KAuTeSe2 (C2/c)

KAuTeSe2 was derived from CsAuTeSe2 (C2/c; itself a constructed crystal) by replacing Cs by K.

How was it computed?
PBEsol: plane-wave DFT (VASP), gave the structure
HSE06: hybrid DFT (VASP), at the PBEsol geometry
PET-OMat-S+D3(BJ): machine-learned potential, relaxed for itself
r2SCAN: meta-GGA DFT (VASP), relaxed for itself

Computing times, on virtual CPUs of a shared AMD EPYC server
Method | k-points | One run
PBEsol (VASP) | 4×4×4 | 3.3 min on 1 CPU
r2SCAN (VASP) | 4×4×4 | 3.7 min on 2 CPUs
OFR2 (VASP) | 4×4×4 | 3.7 min on 4 CPUs
HSE06 (VASP) | 3×3×3 | 8.6 min on 8 CPUs
PET-OMat-S+D3(BJ) | n/a | under 1 s on 1 CPU
One run is the wall time to compute the 10-atom cell from scratch, at fixed geometry with those k-points, plus any analysis of its bands, orbitals and charges, which differs between methods. Semilocal runs correct the energies, forces and stresses of HSE06 (VASP) for a coarse k-mesh, and a single run's time leaves them out.

Spin-orbit coupling is left out of the properties listed below, though the crystal holds Te. The HSE06 k-mesh is coarse, which can put its gap about 0.05 eV off.

Where are the atoms?
The crystal is monoclinic (C2/c). Its primitive cell in POSCAR format:
KAuTeSe2
1.0
3.3575 -5.8125 0.1805
3.3575 5.8125 0.1805
-2.017 0 7.2521
Se Te K Au
4 2 2 2
Direct
0.8161 0.6654 0.0518
0.1839 0.3346 0.9482
0.3346 0.1839 0.4482
0.6654 0.8161 0.5518
0.2202 0.7798 0.25
0.7798 0.2202 0.75
0.8471 0.1529 0.25
0.1529 0.8471 0.75
0.5616 0.4384 0.25
0.4384 0.5616 0.75

What does the calculation predict?
Property | PBEsol | HSE06 | PET-OMat-S+D3(BJ) | r2SCAN
Band gap (eV) | 0.51 | 1.15 | n/a | 1.27
Formation energy (eV/atom) | −0.414 | n/a | −0.439 | n/a
Volume per atom (Å³) | 28.73 | n/a | 28.59 | 31.06
Bulk modulus (GPa) | 21 | n/a | 25 | 16
Harmonic-mean electron mass (m_e) | 0.295 | 0.283 | n/a | n/a
Harmonic-mean hole mass (m_e) | 0.45 | 0.47 | n/a | n/a
Shear modulus (GPa) | 8 | n/a | 9 | 5
Debye temperature from elasticity (K) | 125 | n/a | 130 | 99

In PBEsol the gap is indirect; the valence edge is mainly Se p and Te p.

What is known of its stability?
At 0 K, PBEsol finds no imaginary vibration at the zone centre.